Relaxed crystal structures

Zr5CN4 (R-3m), relaxed in PBEsol:
{"group": "R-3m", "cell": {"a": 3.24, "c": 39.553}, "sites": [["Zr", "3a", 0, 0, 0], ["Zr", "6c", 0, 0, 0.2], ["Zr", "6c", 0, 0, 0.3993], ["C", "3b", 0, 0, 0.5], ["N", "6c", 0, 0, 0.0987], ["N", "6c", 0, 0, 0.3001]]}

Zr27BC27 (P3m1), no spin, relaxed in r2SCAN:
{"group": "P3m1", "cell": {"a": 9.996, "c": 8.243}, "sites": [["B", "1a", 0, 0, 0.0407], ["C", "3d", 0.0965, 0.9035, 0.0003], ["C", "3d", 0.4444, 0.5556, -0.0001], ["C", "3d", 0.7774, 0.2226, -0.0002], ["Zr", "3d", 0.2231, 0.7769, 0.1677], ["Zr", "3d", 0.5555, 0.4445, 0.1652], ["Zr", "3d", 0.8824, 0.1176, 0.1763], ["C", "1a", 0, 0, 0.3362], ["C", "1b", "1/3", "2/3", 0.3294], ["C", "1c", "2/3", "1/3", 0.3335], ["C", "6e", 0.3348, -0.0007, 0.3328], ["Zr", "3d", 0.1137, 0.8863, 0.4918], ["Zr", "3d", 0.444, 0.556, 0.5013], ["Zr", "3d", 0.7758, 0.2242, 0.5006], ["C", "3d", 0.2219, 0.7781, 0.6674], ["C", "3d", 0.555, 0.445, 0.6679], ["C", "3d", 0.8863, 0.1137, 0.6597], ["Zr", "1a", 0, 0, 0.7809], ["Zr", "1b", "1/3", "2/3", 0.8347], ["Zr", "1c", "2/3", "1/3", 0.8338], ["Zr", "6e", 0.3338, 0.0019, 0.8309]]}
